Relaxed crystal structures

BiSiS3 (R-3), relaxed in r2SCAN+rVV10:
{"group": "R-3", "cell": {"a": 6.525, "c": 19.78}, "sites": [["Bi", "6c", 0, 0, 0.3334], ["Si", "6c", 0, 0, 0.0576], ["S", "18f", 0.3134, -0.0009, 0.0896]]}

K2BiS2 (P21/c), relaxed in r2SCAN+rVV10:
{"group": "P2_1/c", "cell": {"a": 8.282, "b": 10.482, "c": 7.502, "beta": 98.5}, "sites": [["K", "4e", 0.4768, 0.3664, 0.2087], ["K", "4e", 0.1005, 0.6614, 1.0323], ["Bi", "4e", 0.169, 0.0636, 1.0048], ["S", "4e", 0.2371, 0.0714, 0.3434], ["S", "4e", 0.3163, 0.8735, 0.9023]]}

K2BiS2 (P-1), relaxed in r2SCAN+rVV10:
{"group": "P-1", "cell": {"a": 8.419, "b": 7.616, "c": 6.466, "alpha": 62.54, "beta": 61.88, "gamma": 73.28}, "sites": [["K", "2i", 0.2161, 0.4268, 0.1934], ["K", "2i", 0.4055, 0.7837, 0.4446], ["Bi", "2i", 0.1207, 0.0519, 0.0747], ["S", "2i", 0.1916, 0.3877, 0.7182], ["S", "2i", 0.3921, 0.825, 0.9248]]}

Na2BiS2 (P-1), relaxed in r2SCAN+rVV10:
{"group": "P-1", "cell": {"a": 7.845, "b": 6.924, "c": 5.78, "alpha": 63.44, "beta": 64.45, "gamma": 73.54}, "sites": [["Na", "2i", 0.2187, 0.4605, 0.1757], ["Na", "2i", 0.4399, 0.7725, 0.4346], ["Bi", "2i", 0.126, 0.0633, 0.0877], ["S", "2i", 0.1883, 0.4313, 0.6924], ["S", "2i", 0.4137, 0.8192, 0.9099]]}

K2BiTeS (P-1), relaxed in r2SCAN+rVV10:
{"group": "P-1", "cell": {"a": 8.634, "b": 8.164, "c": 6.827, "alpha": 58.33, "beta": 63.92, "gamma": 74.33}, "sites": [["K", "2i", 0.1738, 0.3928, 0.2449], ["K", "2i", 0.4215, 0.7465, 0.459], ["Bi", "2i", 0.1135, 0.0458, 0.08], ["S", "2i", 0.1857, 0.3797, 0.7288], ["Te", "2i", 0.3966, 0.8019, 0.9362]]}

KNaBiS2 (Pc), relaxed in r2SCAN+rVV10:
{"group": "Pc", "cell": {"a": 8.21, "b": 9.868, "c": 7.16, "beta": 96.65}, "sites": [["K", "2a", 0, 0.1001, 0], ["K", "2a", 0.0475, 0.3568, 0.5821], ["Na", "2a", 0.4346, 0.0916, 0.7106], ["Na", "2a", 0.6737, 0.401, 0.8247], ["Bi", "2a", 0.3299, 0.3488, 0.252], ["Bi", "2a", 0.6577, 0.2067, 0.283], ["S", "2a", 0.2524, 0.113, 0.3628], ["S", "2a", 0.3497, 0.3182, 0.9024], ["S", "2a", 0.7553, 0.1661, 0.6305], ["S", "2a", 0.8535, 0.3839, 0.1785]]}

Cs2BiS2 (Pc), relaxed in r2SCAN+rVV10:
{"group": "Pc", "cell": {"a": 8.915, "b": 11.263, "c": 7.772, "beta": 100.27}, "sites": [["Cs", "2a", 0, 0.1042, 0], ["Cs", "2a", 0.0439, 0.3875, 0.5826], ["Cs", "2a", 0.4663, 0.0813, 0.8023], ["Cs", "2a", 0.6048, 0.4032, 0.7486], ["Bi", "2a", 0.3468, 0.332, 0.2935], ["Bi", "2a", 0.658, 0.2126, 0.2724], ["S", "2a", 0.2421, 0.1451, 0.4025], ["S", "2a", 0.2979, 0.3242, 0.9666], ["S", "2a", 0.7722, 0.1593, 0.5839], ["S", "2a", 0.8255, 0.3661, 0.1671]]}

CsNaBiS2 (Pc), relaxed in r2SCAN+rVV10:
{"group": "Pc", "cell": {"a": 8.789, "b": 10.133, "c": 7.361, "beta": 95.08}, "sites": [["Cs", "2a", 0, 0.103, 0], ["Cs", "2a", 0.0558, 0.3703, 0.585], ["Na", "2a", 0.4366, 0.0971, 0.7134], ["Na", "2a", 0.6624, 0.4018, 0.836], ["Bi", "2a", 0.3537, 0.3373, 0.258], ["Bi", "2a", 0.6581, 0.2022, 0.2914], ["S", "2a", 0.274, 0.1104, 0.3682], ["S", "2a", 0.3599, 0.3178, 0.9162], ["S", "2a", 0.7366, 0.1781, 0.6298], ["S", "2a", 0.8239, 0.3859, 0.1816]]}

CsKBiS2 (Pc), relaxed in r2SCAN+rVV10:
{"group": "Pc", "cell": {"a": 8.792, "b": 10.692, "c": 7.766, "beta": 97.38}, "sites": [["Cs", "2a", 0, 0.1002, 0], ["Cs", "2a", 0.0645, 0.3856, 0.5873], ["K", "2a", 0.4467, 0.0848, 0.7397], ["K", "2a", 0.6441, 0.4084, 0.8232], ["Bi", "2a", 0.3585, 0.3286, 0.2742], ["Bi", "2a", 0.6729, 0.2035, 0.2947], ["S", "2a", 0.252, 0.1294, 0.3831], ["S", "2a", 0.3299, 0.308, 0.9494], ["S", "2a", 0.761, 0.1801, 0.6162], ["S", "2a", 0.8363, 0.3731, 0.1883]]}

Cs2Na2Bi2TeS3 (Pc), relaxed in r2SCAN+rVV10:
{"group": "Pc", "cell": {"a": 9.008, "b": 10.298, "c": 7.561, "beta": 95.23}, "sites": [["Cs", "2a", 0, 0.123, 0.01], ["Cs", "2a", 0.0414, 0.3999, 0.5666], ["Na", "2a", 0.3622, 0.101, 0.7484], ["Na", "2a", 0.5946, 0.4201, 0.8806], ["Bi", "2a", 0.3832, 0.2961, 0.2802], ["Bi", "2a", 0.6839, 0.1688, 0.282], ["S", "2a", 0.2234, 0.1171, 0.397], ["S", "2a", 0.2975, 0.3238, 0.9515], ["Te", "2a", 0.6865, 0.1778, 0.6622], ["S", "2a", 0.7644, 0.398, 0.2029]]}

KNaBiS2 (P-1), relaxed in r2SCAN+rVV10:
{"group": "P-1", "cell": {"a": 8.086, "b": 7.372, "c": 6.318, "alpha": 59.14, "beta": 63.93, "gamma": 74.97}, "sites": [["K", "2i", 0.21, 0.4195, 0.2079], ["Na", "2i", 0.4373, 0.7656, 0.4523], ["Bi", "2i", 0.1361, 0.0396, 0.0777], ["S", "2i", 0.2063, 0.4139, 0.705], ["S", "2i", 0.4077, 0.837, 0.8906]]}

KNaBiS2 (P-1), relaxed in r2SCAN+rVV10:
{"group": "P-1", "cell": {"a": 8.151, "b": 7.021, "c": 6.349, "alpha": 65.29, "beta": 61.59, "gamma": 70.39}, "sites": [["Na", "2i", 0.2219, 0.4527, 0.2026], ["K", "2i", 0.4017, 0.7941, 0.4495], ["Bi", "2i", 0.1144, 0.0787, 0.0687], ["S", "2i", 0.1715, 0.4105, 0.6941], ["S", "2i", 0.4034, 0.8029, 0.9377]]}
